Relaxed structures from a DFT study of a vacancy of Si in SiC (P63mc)

They can include metastable forms and reference structures, such as a clean host or a free molecule. Learned potentials proposed many of the starting structures, and made any amorphous part.

A periodic cell (C200Si199), relaxed in r2SCAN:
399
Lattice="15.3893 0 0 -7.6947 13.3275 0 0 0 20.1545" pbc="T T T"
Si -0.001 0 -0.001
Si 6.152 0.002 0.002
Si 9.232 0.001 0
Si 12.31 0 0
Si 7.692 2.667 0
Si 10.771 2.666 -0.002
Si -3.078 5.331 -0.002
Si 3.077 5.332 -0.001
Si 6.155 5.332 0
Si 9.233 5.331 -0.001
Si -4.618 7.997 -0.001
Si -1.54 7.997 -0.002
Si 1.538 7.998 0
Si 4.616 7.997 0
Si 7.694 7.997 -0.001
Si -3.08 10.663 0
Si -0.002 10.663 0
Si 3.077 10.663 0
Si 6.154 10.662 0
Si 9.232 10.662 0
C 1.381 2.757 1.813
C 4.774 2.767 1.83
C -4.626 13.141 1.83
C 6.157 -0.001 1.893
C 9.233 -0.001 1.89
C 7.703 2.667 1.89
C 10.772 2.667 1.888
C 13.841 2.665 1.887
C -3.078 5.331 1.888
C -0.004 5.339 1.887
C 3.079 5.34 1.89
C 6.162 5.346 1.89
C 9.234 5.332 1.889
C -4.617 7.996 1.889
C -1.54 7.996 1.888
C 1.539 8 1.89
C 4.616 8 1.89
C 7.695 7.997 1.888
C 9.224 10.649 1.89
C -3.075 10.654 1.89
C 0 10.663 1.89
C 3.076 10.663 1.889
C 6.152 10.661 1.89
C 4.614 13.326 1.89
C 7.687 13.322 1.89
Si -0.002 1.76 2.527
Si 6.158 1.766 2.533
Si 9.237 1.775 2.522
Si 12.307 1.774 2.521
Si -1.538 4.442 2.519
Si 7.694 4.444 2.52
Si 10.773 4.443 2.519
Si 1.553 4.453 2.527
Si 4.611 4.462 2.531
Si -3.078 7.108 2.519
Si 0 7.113 2.521
Si 3.077 7.114 2.521
Si 6.157 7.116 2.521
Si 9.233 7.108 2.519
Si -4.619 9.773 2.52
Si -1.536 9.771 2.522
Si 1.539 9.775 2.52
Si 4.614 9.775 2.52
Si 7.689 9.769 2.521
Si -6.175 12.434 2.531
Si -3.067 12.443 2.533
Si 0.001 12.438 2.522
Si 3.076 12.438 2.52
Si 6.15 12.436 2.521
C -0.003 1.773 4.415
C 6.165 1.775 4.42
C 9.237 1.776 4.417
C 12.311 1.776 4.416
C -1.538 4.442 4.415
C 1.541 4.447 4.415
C 7.696 4.443 4.416
C 10.773 4.442 4.415
C 4.62 4.451 4.419
C -3.077 7.108 4.415
C 0.001 7.109 4.416
C 3.078 7.109 4.417
C 6.156 7.111 4.417
C 9.234 7.108 4.416
C -4.617 9.772 4.416
C -1.537 9.771 4.417
C 1.539 9.774 4.416
C 4.616 9.774 4.416
C 7.692 9.772 4.417
C -6.161 12.432 4.419
C -3.071 12.432 4.42
C 0.001 12.439 4.418
C 3.078 12.439 4.416
C 6.155 12.438 4.417
C 3.088 1.771 4.609
Si 6.158 -0.001 5.045
Si 9.234 0 5.04
Si 12.311 -0.001 5.04
Si 1.527 2.672 5.028
Si 4.637 2.675 5.032
Si 7.7 2.667 5.04
Si 10.774 2.666 5.039
Si 13.849 2.665 5.037
Si -3.077 5.331 5.038
Si 0 5.333 5.037
Si 3.079 5.333 5.043
Si 6.159 5.335 5.04
Si 9.235 5.331 5.039
Si -4.616 7.996 5.039
Si -1.538 7.995 5.039
Si 1.539 7.997 5.04
Si 4.617 7.998 5.04
Si 7.695 7.996 5.04
Si -3.076 10.657 5.04
Si 0.001 10.661 5.04
Si 3.078 10.662 5.039
Si 6.155 10.661 5.04
Si 9.232 10.657 5.04
Si -4.615 13.305 5.032
Si 7.694 13.325 5.043
C 0 -0.001 6.93
C 6.157 -0.001 6.931
C 9.234 0 6.929
C 12.311 0 6.929
C -1.539 2.665 6.927
C 1.536 2.667 6.931
C 4.625 2.67 6.936
C 7.698 2.666 6.929
C 10.774 2.665 6.928
C -3.077 5.331 6.928
C 0 5.332 6.927
C 3.079 5.332 6.93
C 6.158 5.333 6.93
C 9.235 5.331 6.928
C -4.616 7.996 6.928
C -1.538 7.996 6.928
C 1.539 7.997 6.929
C 4.617 7.997 6.929
C 7.695 7.996 6.929
C -3.077 10.659 6.929
C 0 10.662 6.929
C 3.078 10.662 6.929
C 6.156 10.662 6.929
C 9.233 10.659 6.93
C -4.616 13.318 6.936
Si 1.54 0.887 7.557
Si 4.617 0.888 7.557
Si 7.696 0.889 7.56
Si 10.773 0.888 7.559
Si 13.85 0.888 7.559
Si -0.002 3.555 7.56
Si 3.079 3.554 7.557
Si 6.162 3.557 7.563
Si 9.236 3.554 7.559
Si 12.312 3.554 7.558
Si -1.539 6.219 7.558
Si 1.539 6.22 7.559
Si 4.618 6.22 7.56
Si 7.696 6.22 7.56
Si 10.773 6.219 7.558
Si -3.077 8.883 7.559
Si 0 8.885 7.559
Si 3.078 8.885 7.559
Si 6.156 8.885 7.559
Si 9.234 8.883 7.56
Si -4.616 11.544 7.563
Si -1.539 11.549 7.56
Si 7.695 11.549 7.56
Si 1.539 11.55 7.559
Si 4.617 11.55 7.559
C 1.539 0.888 9.453
C 4.617 0.888 9.454
C 7.695 0.889 9.455
C 10.773 0.889 9.454
C 13.85 0.888 9.454
C -0.001 3.555 9.455
C 3.078 3.554 9.453
C 6.158 3.555 9.457
C 9.235 3.554 9.455
C 12.312 3.554 9.454
C -1.539 6.219 9.454
C 1.539 6.22 9.454
C 4.617 6.22 9.455
C 7.696 6.22 9.455
C 10.773 6.219 9.454
C -3.078 8.884 9.455
C 0 8.885 9.454
C 3.078 8.885 9.454
C 6.156 8.885 9.455
C 9.234 8.884 9.455
C -4.617 11.548 9.457
C 7.695 11.55 9.455
C -1.539 11.55 9.455
C 1.539 11.551 9.455
C 4.617 11.55 9.454
Si 0 0 10.076
Si 3.078 -0.001 10.076
Si 6.156 0 10.077
Si 9.234 0 10.078
Si 12.311 0 10.077
Si -1.539 2.665 10.077
Si 1.539 2.665 10.076
Si 4.617 2.666 10.076
Si 7.696 2.666 10.078
Si 10.773 2.666 10.077
Si -3.078 5.331 10.077
Si 0 5.331 10.077
Si 3.078 5.331 10.076
Si 6.157 5.332 10.078
Si 9.234 5.331 10.077
Si -4.617 7.996 10.077
Si -1.539 7.996 10.077
Si 1.539 7.997 10.077
Si 4.617 7.997 10.077
Si 7.695 7.996 10.078
Si -6.156 10.661 10.078
Si -3.077 10.661 10.078
Si 0 10.662 10.078
Si 3.078 10.662 10.078
Si 6.156 10.662 10.077
C 0 0 11.965
C 3.078 0 11.965
C 6.156 0 11.966
C 9.233 0 11.967
C 12.311 0 11.966
C -1.539 2.666 11.966
C 1.539 2.666 11.965
C 4.617 2.666 11.965
C 7.695 2.666 11.967
C 10.772 2.666 11.966
C -3.078 5.331 11.966
C 0 5.332 11.966
C 3.078 5.331 11.965
C 6.156 5.332 11.967
C 9.234 5.331 11.966
C -4.617 7.996 11.966
C -1.539 7.997 11.966
C 1.539 7.997 11.966
C 4.617 7.997 11.966
C 7.694 7.997 11.967
C -6.156 10.662 11.967
C -3.078 10.662 11.967
C 0 10.662 11.967
C 3.078 10.662 11.967
C 6.155 10.662 11.966
Si 0 1.777 12.595
Si 3.078 1.777 12.595
Si 6.156 1.777 12.596
Si 9.234 1.777 12.597
Si 12.311 1.777 12.596
Si -1.539 4.443 12.596
Si 1.539 4.443 12.595
Si 4.617 4.443 12.596
Si 7.695 4.443 12.597
Si 10.772 4.443 12.596
Si -3.078 7.108 12.596
Si 0 7.109 12.596
Si 3.078 7.109 12.596
Si 6.155 7.109 12.597
Si 9.233 7.108 12.597
Si -4.617 9.773 12.597
Si -1.539 9.773 12.597
Si 1.539 9.774 12.597
Si 4.616 9.774 12.597
Si 7.694 9.774 12.597
Si -6.156 12.439 12.596
Si -3.078 12.439 12.596
Si 0 12.439 12.597
Si 3.078 12.439 12.597
Si 6.155 12.439 12.596
C -0.001 1.777 14.49
C 3.077 1.777 14.49
C 6.155 1.777 14.491
C 9.233 1.777 14.492
C 12.31 1.777 14.491
C -1.54 4.443 14.491
C 1.538 4.443 14.49
C 4.616 4.443 14.491
C 7.694 4.443 14.492
C 10.772 4.443 14.492
C -3.078 7.108 14.492
C 0 7.109 14.491
C 3.077 7.109 14.492
C 6.155 7.109 14.492
C 9.233 7.108 14.492
C -4.617 9.774 14.492
C -1.539 9.774 14.492
C 1.538 9.774 14.493
C 4.616 9.774 14.493
C 7.693 9.774 14.492
C -6.157 12.439 14.491
C -3.078 12.439 14.491
C -0.001 12.439 14.492
C 3.077 12.439 14.493
C 6.155 12.439 14.492
Si -0.001 0 15.113
Si 3.077 0 15.113
Si 6.155 0 15.115
Si 9.233 0 15.116
Si 12.311 0 15.115
Si 1.538 2.666 15.112
Si 4.616 2.666 15.113
Si 7.694 2.665 15.114
Si 10.772 2.666 15.115
Si 13.849 2.665 15.112
Si -3.078 5.331 15.114
Si 0 5.333 15.112
Si 3.077 5.332 15.113
Si 6.155 5.332 15.114
Si 9.233 5.331 15.115
Si -4.617 7.997 15.115
Si -1.539 7.997 15.115
Si 1.538 7.997 15.115
Si 4.616 7.997 15.115
Si 7.694 7.997 15.115
Si -6.157 10.662 15.114
Si -3.078 10.662 15.114
Si -0.001 10.663 15.116
Si 3.077 10.663 15.116
Si 6.155 10.662 15.115
C 3.077 0 17.001
C 6.155 0.001 17.004
C 9.232 0.001 17.005
C 12.31 0 17.005
C 15.387 0 17.002
C 1.537 2.667 17
C 4.616 2.666 17.001
C 7.695 2.665 17.002
C 10.771 2.666 17.004
C 13.847 2.665 17
C -3.079 5.332 17.003
C -0.001 5.334 17
C 3.077 5.333 17.002
C 6.155 5.333 17.002
C 9.233 5.332 17.004
C -4.618 7.997 17.004
C -1.54 7.997 17.004
C 1.538 7.998 17.005
C 4.616 7.997 17.005
C 7.694 7.997 17.004
C -3.078 10.662 17.002
C -0.001 10.663 17.005
C 3.077 10.663 17.005
C 6.155 10.662 17.005
C 9.231 10.662 17.002
Si 1.537 0.888 17.629
Si 4.615 0.889 17.632
Si 7.693 0.889 17.636
Si 10.771 0.889 17.635
Si 13.849 0.889 17.634
Si -0.004 3.556 17.625
Si 3.077 3.556 17.629
Si 6.156 3.556 17.629
Si 9.233 3.555 17.634
Si 12.31 3.554 17.633
Si -1.54 6.22 17.633
Si 1.538 6.22 17.634
Si 4.616 6.22 17.635
Si 7.694 6.22 17.634
Si 10.772 6.22 17.634
Si -3.079 8.886 17.634
Si -0.001 8.886 17.635
Si 3.077 8.886 17.635
Si 6.155 8.886 17.635
Si 9.233 8.885 17.634
Si -4.618 11.549 17.629
Si -1.54 11.552 17.636
Si 1.538 11.551 17.636
Si 4.616 11.551 17.635
Si 7.694 11.551 17.635
C 1.535 0.889 19.522
C 4.614 0.89 19.529
C 7.692 0.889 19.532
C 10.771 0.889 19.531
C 13.849 0.889 19.53
C -0.009 3.559 19.515
C 3.076 3.557 19.522
C 6.159 3.558 19.522
C 9.232 3.554 19.53
C 12.31 3.554 19.529
C -1.54 6.221 19.529
C 1.538 6.22 19.53
C 4.616 6.22 19.531
C 7.694 6.221 19.53
C 10.772 6.22 19.53
C -3.079 8.886 19.53
C -0.001 8.886 19.531
C 3.077 8.886 19.531
C 6.155 8.886 19.531
C 9.233 8.885 19.53
C -4.619 11.545 19.522
C -1.541 11.553 19.532
C 1.537 11.551 19.532
C 4.616 11.551 19.531
C 7.693 11.551 19.531
Si 3.073 0.009 20.143
Si 1.542 2.664 20.132
Si 4.606 2.665 20.143
Si -1.539 2.666 20.151
Si -0.001 5.331 20.151

A periodic cell (C200Si199, charge -1, net moment 3 μB), relaxed in r2SCAN:
399
Lattice="15.3893 0 0 -7.6947 13.3275 0 0 0 20.1545" pbc="T T T"
Si 0.005 0.003 0.005
Si 3.077 0.011 0.012
Si 6.15 0.003 0.005
Si 9.231 0.002 0.002
Si 12.313 0.002 0.002
Si -1.535 2.667 0.004
Si 1.547 2.661 0.012
Si 4.607 2.661 0.012
Si 7.69 2.667 0.004
Si 10.772 2.667 0.001
Si -3.077 5.331 0
Si 0.001 5.327 0.004
Si 3.077 5.326 0.005
Si 6.154 5.327 0.004
Si 9.232 5.331 0.001
Si -4.617 7.998 0.001
Si -1.54 7.997 0.001
Si 1.538 7.995 0.002
Si 4.616 7.995 0.002
Si 7.695 7.997 0.001
Si -6.153 10.666 0.004
Si -3.082 10.666 0.004
Si -0.002 10.663 0.002
Si 3.077 10.662 0.001
Si 6.157 10.663 0.002
C 1.405 2.743 1.839
C 4.75 2.743 1.839
C -4.617 13.174 1.839
C 9.235 -0.001 1.89
C 12.309 -0.001 1.89
C 7.705 2.663 1.891
C 10.772 2.666 1.889
C 13.839 2.663 1.891
C -3.078 5.331 1.889
C -0.003 5.342 1.891
C 3.077 5.337 1.891
C 6.158 5.342 1.891
C 9.233 5.331 1.889
C -4.617 7.997 1.889
C -1.539 7.997 1.889
C 1.539 7.999 1.89
C 4.616 7.999 1.891
C 7.694 7.997 1.889
C -3.07 10.655 1.891
C 0.002 10.662 1.89
C 3.077 10.662 1.89
C 6.153 10.662 1.891
C 9.225 10.655 1.891
C -1.535 13.325 1.891
C 7.689 13.325 1.891
Si 0.014 1.772 2.524
Si 6.141 1.772 2.524
Si 9.234 1.777 2.519
Si 12.31 1.777 2.519
Si -1.535 4.44 2.517
Si 1.55 4.433 2.524
Si 4.604 4.433 2.524
Si 7.689 4.44 2.517
Si 10.772 4.443 2.518
Si -3.078 7.109 2.518
Si -0.001 7.11 2.519
Si 3.077 7.106 2.52
Si 6.156 7.11 2.519
Si 9.233 7.109 2.518
Si -4.617 9.779 2.517
Si -1.538 9.773 2.519
Si 1.539 9.774 2.519
Si 4.616 9.774 2.52
Si 7.693 9.773 2.519
Si -0.002 12.44 2.52
Si 3.077 12.439 2.519
Si 6.157 12.44 2.52
Si -6.154 12.455 2.524
Si -3.081 12.454 2.524
C -0.007 1.775 4.418
C 6.161 1.775 4.418
C 9.235 1.777 4.417
C 12.309 1.777 4.417
C -1.539 4.443 4.416
C 1.537 4.449 4.418
C 4.618 4.449 4.418
C 7.694 4.443 4.416
C 10.772 4.443 4.415
C -3.078 7.108 4.415
C -0.001 7.11 4.417
C 3.077 7.109 4.417
C 6.156 7.11 4.417
C 9.233 7.108 4.415
C -4.617 9.774 4.416
C -1.538 9.773 4.417
C 1.539 9.774 4.416
C 4.616 9.774 4.416
C 7.693 9.773 4.417
C -6.161 12.435 4.418
C -3.074 12.435 4.418
C 0 12.439 4.417
C 3.077 12.439 4.416
C 6.154 12.439 4.417
C 3.077 1.777 4.578
Si 0.002 0.002 5.037
Si 3.077 0.001 5.018
Si 6.152 0.002 5.037
Si 9.232 0 5.037
Si 12.312 0 5.037
Si -1.538 2.664 5.036
Si 1.539 2.665 5.018
Si 4.615 2.665 5.018
Si 7.693 2.664 5.036
Si 10.772 2.665 5.037
Si -3.077 5.331 5.036
Si 0.002 5.331 5.036
Si 3.077 5.328 5.037
Si 6.153 5.331 5.036
Si 9.232 5.331 5.036
Si -4.617 7.998 5.036
Si -1.539 7.997 5.037
Si 1.539 7.996 5.037
Si 4.616 7.996 5.037
Si 7.693 7.997 5.037
Si -6.157 10.664 5.036
Si -3.078 10.664 5.036
Si -0.001 10.663 5.037
Si 3.077 10.662 5.037
Si 6.155 10.663 5.037
C -0.001 0 6.929
C 6.156 0 6.929
C 9.233 0 6.929
C 12.311 0 6.929
C 1.53 2.671 6.932
C 4.624 2.671 6.932
C 7.696 2.667 6.929
C 10.772 2.666 6.929
C 13.848 2.667 6.929
C -3.079 5.332 6.928
C -0.002 5.333 6.929
C 3.077 5.332 6.929
C 6.157 5.333 6.929
C 9.233 5.332 6.928
C -4.617 7.997 6.928
C -1.54 7.997 6.929
C 1.538 7.997 6.929
C 4.616 7.997 6.929
C 7.694 7.997 6.929
C -3.078 10.66 6.929
C 0 10.662 6.929
C 3.077 10.662 6.929
C 6.155 10.662 6.929
C 9.233 10.66 6.929
C -4.617 13.318 6.932
Si 1.542 0.891 7.551
Si 4.613 0.891 7.551
Si 7.693 0.89 7.557
Si 10.772 0.889 7.557
Si 13.851 0.89 7.557
Si -0.002 3.555 7.558
Si 3.077 3.551 7.551
Si 6.156 3.555 7.559
Si 9.233 3.554 7.557
Si 12.311 3.554 7.557
Si -1.539 6.22 7.557
Si 1.538 6.218 7.557
Si 4.616 6.218 7.557
Si 7.694 6.22 7.557
Si 10.772 6.22 7.556
Si -3.078 8.886 7.557
Si -0.001 8.885 7.557
Si 3.077 8.885 7.557
Si 6.155 8.885 7.557
Si 9.233 8.886 7.557
Si -4.617 11.55 7.559
Si -1.541 11.552 7.557
Si 1.538 11.551 7.557
Si 4.617 11.551 7.557
Si 7.695 11.552 7.557
C 1.538 0.889 9.453
C 4.616 0.889 9.453
C 7.694 0.889 9.454
C 10.772 0.889 9.454
C 13.85 0.889 9.454
C -0.003 3.556 9.457
C 3.077 3.554 9.453
C 6.158 3.556 9.457
C 9.234 3.555 9.454
C 12.31 3.555 9.454
C -1.54 6.22 9.454
C 1.538 6.22 9.454
C 4.617 6.22 9.454
C 7.695 6.22 9.454
C 10.772 6.22 9.454
C -3.078 8.885 9.454
C -0.001 8.885 9.454
C 3.077 8.885 9.454
C 6.155 8.885 9.454
C 9.233 8.885 9.454
C -4.617 11.548 9.457
C -1.54 11.55 9.454
C 1.538 11.551 9.454
C 4.616 11.551 9.454
C 7.694 11.55 9.454
Si 0.001 0.001 10.075
Si 3.077 0 10.074
Si 6.154 0.001 10.075
Si 9.233 0.001 10.076
Si 12.311 0.001 10.076
Si -1.54 2.666 10.077
Si 1.538 2.666 10.074
Si 4.616 2.666 10.074
Si 7.694 2.666 10.077
Si 10.772 2.666 10.076
Si -3.079 5.331 10.076
Si -0.001 5.331 10.077
Si 3.077 5.33 10.075
Si 6.156 5.331 10.077
Si 9.233 5.331 10.076
Si -4.617 7.997 10.076
Si -1.54 7.997 10.076
Si 1.538 7.996 10.076
Si 4.616 7.996 10.076
Si 7.694 7.997 10.076
Si -6.156 10.662 10.077
Si -3.079 10.662 10.077
Si -0.001 10.663 10.076
Si 3.077 10.662 10.076
Si 6.156 10.663 10.076
C -0.001 0 11.965
C 3.077 0 11.965
C 6.155 0 11.965
C 9.233 0 11.966
C 12.311 0 11.966
C -1.54 2.666 11.967
C 1.538 2.666 11.965
C 4.616 2.666 11.965
C 7.695 2.666 11.967
C 10.772 2.666 11.966
C -3.079 5.331 11.966
C -0.001 5.332 11.967
C 3.077 5.332 11.965
C 6.155 5.332 11.967
C 9.233 5.331 11.966
C -4.617 7.997 11.966
C -1.539 7.997 11.966
C 1.538 7.997 11.966
C 4.616 7.997 11.966
C 7.694 7.997 11.966
C -6.157 10.662 11.967
C -3.078 10.662 11.967
C 0 10.662 11.966
C 3.077 10.662 11.966
C 6.155 10.662 11.966
Si 0 1.777 12.596
Si 3.077 1.777 12.596
Si 6.155 1.777 12.596
Si 9.233 1.777 12.597
Si 12.311 1.777 12.597
Si -1.539 4.443 12.597
Si 1.539 4.443 12.596
Si 4.616 4.443 12.596
Si 7.694 4.443 12.597
Si 10.772 4.443 12.597
Si -3.078 7.108 12.597
Si 0 7.109 12.597
Si 3.077 7.108 12.597
Si 6.155 7.109 12.597
Si 9.233 7.108 12.597
Si -4.617 9.774 12.597
Si -1.539 9.774 12.597
Si 1.538 9.774 12.597
Si 4.616 9.774 12.597
Si 7.694 9.774 12.597
Si -6.156 12.44 12.596
Si -3.079 12.44 12.596
Si -0.001 12.44 12.597
Si 3.077 12.439 12.597
Si 6.155 12.44 12.597
C -0.001 1.777 14.491
C 3.077 1.777 14.49
C 6.155 1.777 14.491
C 9.234 1.777 14.492
C 12.31 1.777 14.492
C -1.54 4.443 14.492
C 1.538 4.443 14.491
C 4.616 4.443 14.491
C 7.694 4.443 14.492
C 10.772 4.443 14.492
C -3.078 7.108 14.492
C 0 7.109 14.492
C 3.077 7.109 14.492
C 6.155 7.109 14.492
C 9.233 7.109 14.492
C -4.617 9.774 14.492
C -1.539 9.774 14.492
C 1.538 9.774 14.493
C 4.616 9.774 14.493
C 7.693 9.774 14.492
C -6.157 12.439 14.491
C -3.078 12.439 14.491
C 0 12.439 14.492
C 3.077 12.439 14.493
C 6.155 12.439 14.492
Si 0 0.001 15.117
Si 3.077 0.001 15.116
Si 6.155 0.001 15.117
Si 9.233 0 15.117
Si 12.311 0 15.117
Si -1.54 2.665 15.116
Si 1.539 2.666 15.116
Si 4.616 2.666 15.116
Si 7.694 2.665 15.116
Si 10.772 2.666 15.117
Si -3.078 5.331 15.117
Si 0 5.332 15.116
Si 3.077 5.331 15.117
Si 6.155 5.332 15.116
Si 9.233 5.331 15.117
Si -4.617 7.997 15.117
Si -1.539 7.997 15.117
Si 1.538 7.997 15.117
Si 4.616 7.997 15.117
Si 7.694 7.997 15.117
Si -6.157 10.663 15.116
Si -3.078 10.663 15.116
Si -0.001 10.663 15.117
Si 3.077 10.662 15.117
Si 6.155 10.663 15.117
C -0.001 0 17.004
C 3.077 0 17.002
C 6.155 0 17.004
C 9.233 0 17.005
C 12.311 0 17.005
C 1.538 2.666 17.002
C 4.617 2.666 17.002
C 7.695 2.665 17.001
C 10.772 2.666 17.004
C 13.849 2.665 17.001
C -3.078 5.331 17.004
C 0 5.333 17.001
C 3.077 5.332 17.004
C 6.155 5.333 17.001
C 9.233 5.331 17.004
C -4.617 7.997 17.004
C -1.539 7.997 17.005
C 1.538 7.997 17.005
C 4.616 7.997 17.005
C 7.694 7.997 17.005
C -3.077 10.662 17.001
C -0.001 10.663 17.005
C 3.077 10.662 17.005
C 6.155 10.663 17.005
C 9.232 10.662 17.001
Si 1.539 0.889 17.639
Si 4.615 0.889 17.639
Si 7.693 0.889 17.638
Si 10.772 0.889 17.637
Si 13.851 0.889 17.638
Si -0.002 3.555 17.634
Si 3.077 3.553 17.639
Si 6.156 3.555 17.634
Si 9.232 3.554 17.637
Si 12.312 3.554 17.637
Si -1.539 6.22 17.637
Si 1.539 6.219 17.638
Si 4.616 6.219 17.638
Si 7.693 6.22 17.637
Si 10.772 6.22 17.637
Si -3.078 8.886 17.637
Si -0.001 8.885 17.637
Si 3.077 8.885 17.637
Si 6.155 8.885 17.637
Si 9.233 8.886 17.637
Si -4.617 11.55 17.634
Si -1.541 11.552 17.638
Si 1.538 11.551 17.637
Si 4.617 11.551 17.637
Si 7.695 11.552 17.638
C 1.538 0.889 19.527
C 4.616 0.889 19.527
C 7.693 0.889 19.532
C 10.772 0.889 19.532
C 13.851 0.889 19.532
C -0.004 3.556 19.519
C 3.077 3.554 19.527
C 6.159 3.557 19.519
C 9.233 3.554 19.531
C 12.311 3.554 19.531
C -1.539 6.22 19.531
C 1.539 6.219 19.532
C 4.616 6.219 19.532
C 7.694 6.22 19.531
C 10.772 6.22 19.531
C -3.078 8.886 19.531
C 0 8.886 19.532
C 3.077 8.885 19.532
C 6.155 8.886 19.532
C 9.233 8.886 19.531
C -4.617 11.547 19.519
C -1.54 11.552 19.532
C 1.538 11.551 19.532
C 4.616 11.551 19.532
C 7.694 11.552 19.532
